Relaxed structures from a DFT study of imidazole adsorbed on Ru(0001), with a quarter layer of O in hcp hollows (2×2)

They can include metastable forms and reference structures, such as a clean host or a free molecule. Learned potentials proposed many of the starting structures, and made any amorphous part.

A slab (C3H4N2O4Ru64), relaxed in r2SCAN+rVV10 with the first 32 atoms held:
77
Lattice="10.788 0 0 -5.394 9.3427 0 0 0 28" pbc="T T F"
Ru 0 1.557 5
Ru 2.697 1.557 5
Ru 5.394 1.557 5
Ru 8.091 1.557 5
Ru -1.349 3.893 5
Ru 1.349 3.893 5
Ru 4.045 3.893 5
Ru 6.743 3.893 5
Ru -2.697 6.229 5
Ru 0 6.229 5
Ru 2.697 6.229 5
Ru 5.394 6.229 5
Ru -4.045 8.564 5
Ru -1.349 8.564 5
Ru 1.349 8.564 5
Ru 4.045 8.564 5
Ru 1.349 0.779 7.126
Ru 4.045 0.779 7.126
Ru 6.743 0.779 7.126
Ru 9.44 0.779 7.126
Ru 0 3.114 7.126
Ru 2.697 3.114 7.126
Ru 5.394 3.114 7.126
Ru 8.091 3.114 7.126
Ru -1.349 5.45 7.126
Ru 1.349 5.45 7.126
Ru 4.045 5.45 7.126
Ru 6.743 5.45 7.126
Ru -2.697 7.786 7.126
Ru 0 7.786 7.126
Ru 2.697 7.786 7.126
Ru 5.394 7.786 7.126
Ru 0.009 1.552 9.214
Ru 5.402 1.553 9.214
Ru -2.691 6.225 9.211
Ru 2.706 6.224 9.214
Ru 2.702 1.536 9.282
Ru 8.098 1.526 9.267
Ru -1.324 3.906 9.266
Ru 1.335 3.901 9.268
Ru 4.066 3.899 9.281
Ru 6.717 3.908 9.267
Ru 0.001 6.201 9.267
Ru 5.398 6.2 9.277
Ru -4.018 8.576 9.277
Ru -1.374 8.579 9.268
Ru 1.379 8.573 9.267
Ru 4.023 8.577 9.267
Ru 8.09 3.113 11.262
Ru -0.018 3.195 11.338
Ru 1.268 5.424 11.34
Ru 0.001 7.787 11.263
Ru 5.394 7.786 11.269
Ru 1.431 0.72 11.364
Ru 3.979 0.722 11.354
Ru 6.838 0.724 11.355
Ru 9.366 0.735 11.361
Ru 2.693 3.118 11.354
Ru 5.411 3.2 11.351
Ru -1.263 5.401 11.359
Ru 4.139 5.409 11.364
Ru 6.67 5.406 11.363
Ru -2.695 7.871 11.364
Ru 2.699 7.871 11.361
O 5.423 1.54 12.491
O 0.008 1.556 12.497
O -2.687 6.223 12.501
O 2.704 6.221 12.496
N 2.592 3.204 13.515
H 0.702 4.175 13.817
H 4.444 2.293 14.116
C 1.602 3.735 14.22
C 3.534 2.773 14.431
N 1.875 3.66 15.534
C 3.097 3.053 15.689
H 1.276 4.002 16.265
H 3.538 2.878 16.654

A slab (C3H4N2O4Ru64), relaxed in r2SCAN+rVV10 with the first 32 atoms held:
77
Lattice="10.788 0 0 -5.394 9.3427 0 0 0 28" pbc="T T F"
Ru 0 1.557 5
Ru 2.697 1.557 5
Ru 5.394 1.557 5
Ru 8.091 1.557 5
Ru -1.349 3.893 5
Ru 1.349 3.893 5
Ru 4.045 3.893 5
Ru 6.743 3.893 5
Ru -2.697 6.229 5
Ru 0 6.229 5
Ru 2.697 6.229 5
Ru 5.394 6.229 5
Ru -4.045 8.564 5
Ru -1.349 8.564 5
Ru 1.349 8.564 5
Ru 4.045 8.564 5
Ru 1.349 0.779 7.126
Ru 4.045 0.779 7.126
Ru 6.743 0.779 7.126
Ru 9.44 0.779 7.126
Ru 0 3.114 7.126
Ru 2.697 3.114 7.126
Ru 5.394 3.114 7.126
Ru 8.091 3.114 7.126
Ru -1.349 5.45 7.126
Ru 1.349 5.45 7.126
Ru 4.045 5.45 7.126
Ru 6.743 5.45 7.126
Ru -2.697 7.786 7.126
Ru 0 7.786 7.126
Ru 2.697 7.786 7.126
Ru 5.394 7.786 7.126
Ru 0.007 1.555 9.214
Ru 5.4 1.555 9.214
Ru -2.69 6.224 9.211
Ru 2.704 6.225 9.214
Ru 2.702 1.539 9.273
Ru 8.096 1.53 9.27
Ru -1.32 3.903 9.276
Ru 1.333 3.903 9.277
Ru 4.064 3.9 9.279
Ru 6.718 3.907 9.272
Ru 0.004 6.198 9.27
Ru 5.4 6.199 9.269
Ru -4.018 8.571 9.267
Ru -1.373 8.575 9.265
Ru 1.376 8.577 9.267
Ru 4.021 8.581 9.264
Ru 1.42 0.715 11.343
Ru 3.981 0.72 11.343
Ru 8.091 3.114 11.268
Ru 0.002 7.786 11.263
Ru 5.392 7.785 11.262
Ru 6.826 0.732 11.361
Ru 9.364 0.736 11.361
Ru 2.697 3.106 11.354
Ru -0.009 3.205 11.36
Ru 5.405 3.206 11.359
Ru -1.264 5.403 11.364
Ru 1.269 5.42 11.352
Ru 4.134 5.417 11.351
Ru 6.667 5.409 11.363
Ru -2.697 7.872 11.358
Ru 2.697 7.885 11.355
O 0.008 1.554 12.492
O 5.397 1.556 12.492
O -2.691 6.226 12.5
O 2.703 6.251 12.5
N 2.711 2.982 13.518
H 2.572 0.861 13.859
H 2.863 5.044 14.08
C 2.651 1.843 14.296
C 2.808 4.004 14.358
C 2.71 2.188 15.611
N 2.81 3.558 15.627
H 2.875 4.143 16.441
H 2.693 1.596 16.508

A slab (C3H4N2O4Ru64), relaxed in r2SCAN+rVV10 with the first 32 atoms held:
77
Lattice="10.788 0 0 -5.394 9.3427 0 0 0 28" pbc="T T F"
Ru 0 1.557 5
Ru 2.697 1.557 5
Ru 5.394 1.557 5
Ru 8.091 1.557 5
Ru -1.349 3.893 5
Ru 1.349 3.893 5
Ru 4.045 3.893 5
Ru 6.743 3.893 5
Ru -2.697 6.229 5
Ru 0 6.229 5
Ru 2.697 6.229 5
Ru 5.394 6.229 5
Ru -4.045 8.564 5
Ru -1.349 8.564 5
Ru 1.349 8.564 5
Ru 4.045 8.564 5
Ru 1.349 0.779 7.126
Ru 4.045 0.779 7.126
Ru 6.743 0.779 7.126
Ru 9.44 0.779 7.126
Ru 0 3.114 7.126
Ru 2.697 3.114 7.126
Ru 5.394 3.114 7.126
Ru 8.091 3.114 7.126
Ru -1.349 5.45 7.126
Ru 1.349 5.45 7.126
Ru 4.045 5.45 7.126
Ru 6.743 5.45 7.126
Ru -2.697 7.786 7.126
Ru 0 7.786 7.126
Ru 2.697 7.786 7.126
Ru 5.394 7.786 7.126
Ru 0.008 1.555 9.215
Ru 5.401 1.555 9.213
Ru -2.69 6.224 9.211
Ru 2.704 6.225 9.214
Ru 2.701 1.539 9.273
Ru 8.096 1.53 9.27
Ru -1.321 3.903 9.276
Ru 1.333 3.902 9.275
Ru 4.066 3.9 9.28
Ru 6.718 3.906 9.272
Ru 0.004 6.199 9.268
Ru 5.399 6.198 9.271
Ru -4.018 8.572 9.269
Ru -1.373 8.575 9.263
Ru 1.377 8.577 9.267
Ru 4.022 8.58 9.265
Ru 1.423 0.715 11.348
Ru 3.984 0.72 11.339
Ru 8.091 3.114 11.268
Ru 1.27 5.423 11.346
Ru 0.002 7.786 11.262
Ru 5.392 7.785 11.264
Ru 6.827 0.732 11.362
Ru 9.364 0.737 11.361
Ru 2.697 3.106 11.353
Ru -0.01 3.205 11.359
Ru 5.405 3.205 11.36
Ru -1.263 5.404 11.364
Ru 4.135 5.415 11.356
Ru 6.668 5.408 11.364
Ru -2.696 7.872 11.359
Ru 2.697 7.884 11.356
O 0.009 1.555 12.492
O 5.399 1.556 12.493
O -2.69 6.226 12.5
O 2.706 6.249 12.5
N 2.661 2.987 13.517
H 2.945 0.882 13.868
H 2.342 5.032 14.068
C 2.776 1.855 14.3
C 2.454 3.998 14.35
C 2.636 2.193 15.61
N 2.434 3.552 15.619
H 2.292 4.131 16.428
H 2.658 1.604 16.508

A slab (C3H4N2O4Ru64), relaxed in r2SCAN+rVV10 with the first 32 atoms held:
77
Lattice="10.788 0 0 -5.394 9.3427 0 0 0 28" pbc="T T F"
Ru 0 1.557 5
Ru 2.697 1.557 5
Ru 5.394 1.557 5
Ru 8.091 1.557 5
Ru -1.349 3.893 5
Ru 1.349 3.893 5
Ru 4.045 3.893 5
Ru 6.743 3.893 5
Ru -2.697 6.229 5
Ru 0 6.229 5
Ru 2.697 6.229 5
Ru 5.394 6.229 5
Ru -4.045 8.564 5
Ru -1.349 8.564 5
Ru 1.349 8.564 5
Ru 4.045 8.564 5
Ru 1.349 0.779 7.126
Ru 4.045 0.779 7.126
Ru 6.743 0.779 7.126
Ru 9.44 0.779 7.126
Ru 0 3.114 7.126
Ru 2.697 3.114 7.126
Ru 5.394 3.114 7.126
Ru 8.091 3.114 7.126
Ru -1.349 5.45 7.126
Ru 1.349 5.45 7.126
Ru 4.045 5.45 7.126
Ru 6.743 5.45 7.126
Ru -2.697 7.786 7.126
Ru 0 7.786 7.126
Ru 2.697 7.786 7.126
Ru 5.394 7.786 7.126
Ru 2.701 1.531 9.249
Ru 0.014 1.555 9.219
Ru 5.398 1.553 9.225
Ru -2.697 6.232 9.228
Ru 2.702 6.225 9.213
Ru 8.097 1.525 9.27
Ru -1.315 3.894 9.262
Ru 1.319 3.911 9.261
Ru 4.074 3.908 9.262
Ru 6.715 3.904 9.261
Ru 0.005 6.202 9.269
Ru 5.398 6.204 9.268
Ru -4.021 8.557 9.269
Ru -1.387 8.57 9.268
Ru 1.378 8.576 9.273
Ru 4.022 8.577 9.27
Ru 2.693 3.125 11.25
Ru 1.414 0.759 11.323
Ru 3.984 0.785 11.326
Ru 8.092 3.114 11.258
Ru -1.264 5.374 11.339
Ru 0.01 7.799 11.285
Ru 5.397 7.786 11.271
Ru 6.841 0.731 11.362
Ru 9.372 0.733 11.366
Ru 0.006 3.201 11.368
Ru 5.394 3.216 11.36
Ru 1.282 5.405 11.358
Ru 4.123 5.407 11.363
Ru 6.658 5.394 11.353
Ru 2.708 7.875 11.365
Ru -2.698 7.885 11.498
O 0.01 1.549 12.516
O 5.425 1.57 12.496
O -2.693 6.093 12.494
O 2.7 6.231 12.516
H -0.283 7.095 13.401
N -1.954 8.475 13.445
C -0.734 8.027 13.762
H 2.232 0.717 14.233
C 3.158 0.169 14.3
N -0.244 8.754 14.79
C 4.221 0.351 15.142
H 0.681 8.651 15.174
H 4.395 1.067 15.924

A slab (C3H4N2O4Ru64), relaxed in rev-vdW-DF2 with the first 32 atoms held:
77
Lattice="10.8452 0 0 -5.4226 9.3922 0 0 0 28.1484" pbc="T T F"
Ru 0 1.565 5.027
Ru 2.711 1.565 5.027
Ru 5.423 1.565 5.027
Ru 8.134 1.565 5.027
Ru -1.356 3.914 5.027
Ru 1.356 3.914 5.027
Ru 4.066 3.914 5.027
Ru 6.779 3.914 5.027
Ru -2.711 6.262 5.027
Ru 0 6.262 5.027
Ru 2.711 6.262 5.027
Ru 5.423 6.262 5.027
Ru -4.066 8.609 5.027
Ru -1.356 8.609 5.027
Ru 1.356 8.609 5.027
Ru 4.066 8.609 5.027
Ru 1.356 0.783 7.164
Ru 4.066 0.783 7.164
Ru 6.779 0.783 7.164
Ru 9.49 0.783 7.164
Ru 0 3.131 7.164
Ru 2.711 3.131 7.164
Ru 5.423 3.131 7.164
Ru 8.134 3.131 7.164
Ru -1.356 5.479 7.164
Ru 1.356 5.479 7.164
Ru 4.066 5.479 7.164
Ru 6.779 5.479 7.164
Ru -2.711 7.827 7.164
Ru 0 7.827 7.164
Ru 2.711 7.827 7.164
Ru 5.423 7.827 7.164
Ru 2.715 1.547 9.329
Ru 8.14 1.537 9.314
Ru 0.008 1.56 9.264
Ru 5.43 1.561 9.264
Ru -1.333 3.926 9.313
Ru 1.344 3.921 9.317
Ru 4.085 3.919 9.329
Ru 6.755 3.927 9.314
Ru 0.001 6.236 9.313
Ru 5.425 6.235 9.323
Ru -2.706 6.259 9.262
Ru 2.72 6.257 9.264
Ru -4.042 8.621 9.323
Ru -1.379 8.624 9.314
Ru 1.383 8.619 9.314
Ru 4.046 8.622 9.313
Ru 8.133 3.129 11.324
Ru 0.001 7.829 11.324
Ru 5.423 7.827 11.331
Ru 1.436 0.724 11.423
Ru 4.003 0.727 11.411
Ru 6.872 0.729 11.415
Ru 9.418 0.741 11.421
Ru 2.707 3.134 11.421
Ru -0.02 3.21 11.397
Ru 5.439 3.214 11.41
Ru -1.272 5.431 11.418
Ru 4.158 5.439 11.423
Ru 6.708 5.437 11.422
Ru 1.278 5.457 11.397
Ru -2.71 7.91 11.422
Ru 2.712 7.91 11.42
O 5.45 1.55 12.556
O 0.009 1.564 12.563
O -2.701 6.256 12.567
O 2.718 6.255 12.563
N 2.598 3.2 13.587
H 0.745 4.267 13.883
H 4.397 2.168 14.198
C 1.618 3.766 14.292
C 3.498 2.686 14.509
N 1.86 3.631 15.614
C 3.047 2.949 15.773
H 1.258 3.981 16.351
H 3.46 2.714 16.746

A slab (C3H4N2O4Ru64), relaxed in vdW-DF2 with the first 32 atoms held:
77
Lattice="11.1785 0 0 -5.5893 9.6809 0 0 0 29.0136" pbc="T T F"
Ru 0 1.613 5.181
Ru 2.795 1.613 5.181
Ru 5.589 1.613 5.181
Ru 8.384 1.613 5.181
Ru -1.398 4.034 5.181
Ru 1.398 4.034 5.181
Ru 4.191 4.034 5.181
Ru 6.987 4.034 5.181
Ru -2.795 6.455 5.181
Ru 0 6.455 5.181
Ru 2.795 6.455 5.181
Ru 5.589 6.455 5.181
Ru -4.191 8.874 5.181
Ru -1.398 8.874 5.181
Ru 1.398 8.874 5.181
Ru 4.191 8.874 5.181
Ru 1.398 0.807 7.384
Ru 4.191 0.807 7.384
Ru 6.987 0.807 7.384
Ru 9.782 0.807 7.384
Ru 0 3.227 7.384
Ru 2.795 3.227 7.384
Ru 5.589 3.227 7.384
Ru 8.384 3.227 7.384
Ru -1.398 5.647 7.384
Ru 1.398 5.647 7.384
Ru 4.191 5.647 7.384
Ru 6.987 5.647 7.384
Ru -2.795 8.068 7.384
Ru 0 8.068 7.384
Ru 2.795 8.068 7.384
Ru 5.589 8.068 7.384
Ru 0.008 1.608 9.54
Ru 5.596 1.61 9.541
Ru -2.79 6.451 9.538
Ru 2.803 6.45 9.54
Ru 2.798 1.594 9.623
Ru 8.39 1.579 9.604
Ru -1.37 4.049 9.602
Ru 1.384 4.041 9.609
Ru 4.21 4.041 9.623
Ru 6.958 4.051 9.601
Ru 0 6.423 9.602
Ru 5.592 6.421 9.612
Ru -4.162 8.889 9.613
Ru -1.426 8.891 9.602
Ru 1.431 8.886 9.604
Ru 4.166 8.889 9.602
Ru 8.383 3.225 11.663
Ru 0.001 8.069 11.663
Ru 5.588 8.068 11.67
Ru 1.491 0.737 11.778
Ru 4.114 0.739 11.763
Ru 7.094 0.745 11.772
Ru 9.695 0.756 11.776
Ru 2.793 3.228 11.776
Ru -0.021 3.323 11.75
Ru 5.609 3.329 11.763
Ru -1.301 5.591 11.773
Ru 1.303 5.617 11.751
Ru 4.299 5.601 11.778
Ru 6.903 5.598 11.777
Ru -2.794 8.164 11.777
Ru 2.796 8.167 11.776
O 0.008 1.614 12.905
O 5.614 1.599 12.897
O -2.784 6.448 12.912
O 2.798 6.447 12.905
N 2.713 3.272 14.042
H 0.863 4.317 14.397
H 4.527 2.244 14.621
C 1.74 3.82 14.774
C 3.638 2.747 14.951
N 2.002 3.669 16.1
C 3.207 2.988 16.228
H 1.414 4 16.849
H 3.633 2.745 17.184
